Relaxed structures: LaOBr on ZrS3

In the stack, the two sheets are strained by up to about 3% to share a cell.

The stack (Br12La12O12S30Zr10), relaxed in r2SCAN+rVV10:
76
Lattice="8.98 0 0 3.3106 10.6899 0 0 0 29.0928" pbc="T T F"
S 1.242 0.168 7.026
S 2.463 1.832 7.018
S 7.292 2.305 7.024
S 8.511 3.971 7.019
S 4.367 4.446 7.021
S 5.587 6.111 7.021
S 10.419 6.586 7.022
S 2.656 8.253 7.021
S 7.488 8.719 7.027
S 8.704 10.387 7.02
Zr 9.371 2.075 8.597
Zr 6.44 4.211 8.598
Zr 3.513 6.351 8.598
Zr 9.563 8.488 8.599
Zr 6.632 10.625 8.598
S 4.878 2.073 9.451
S 1.95 4.215 9.456
S 8.004 6.349 9.46
S 5.074 8.489 9.457
S 11.126 10.629 9.451
S 1.857 1.01 10.463
S 7.909 3.148 10.463
S 4.978 5.288 10.463
S 11.03 7.421 10.462
S 8.097 9.561 10.463
Zr 6.348 1.009 11.312
Zr 3.414 3.141 11.317
Zr 9.467 5.279 11.327
Zr 6.542 7.427 11.325
Zr 3.612 9.566 11.317
S 5.498 2.926 12.848
S 8.409 0.77 12.915
S 4.292 1.252 12.922
S 1.346 3.373 12.897
S 2.559 5.043 12.904
S 7.392 5.53 12.916
S 8.624 7.187 12.898
S 4.468 7.665 12.894
S 5.685 9.333 12.901
S 10.51 9.788 12.856
Br 2.079 1.063 16.316
Br 9.173 4.631 16.321
Br 3.738 6.402 16.343
Br 7.277 8.187 16.321
Br 5.629 2.838 16.361
Br 10.833 9.969 16.362
La 4.797 0.169 17.976
La 8.347 1.952 17.976
La 2.908 3.732 17.976
La 6.455 5.516 17.977
La 10 7.294 17.976
La 4.566 9.078 17.976
O 0.311 0.171 19.223
O 6.572 1.061 19.238
O 3.853 1.951 19.222
O 1.137 2.843 19.237
O 7.401 3.735 19.221
O 4.682 4.624 19.238
O 1.963 5.514 19.222
O 8.227 6.406 19.237
O 5.511 7.298 19.223
O 2.793 8.187 19.238
O 9.053 9.077 19.221
O 6.338 9.969 19.237
La 2.082 1.06 20.484
La 5.627 2.842 20.481
La 9.172 4.624 20.484
La 3.737 6.405 20.482
La 7.283 8.187 20.484
La 10.827 9.968 20.481
Br 4.8 0.17 22.127
Br 8.345 1.952 22.127
Br 2.91 3.733 22.127
Br 6.455 5.515 22.127
Br 10 7.297 22.127
Br 4.566 9.078 22.127
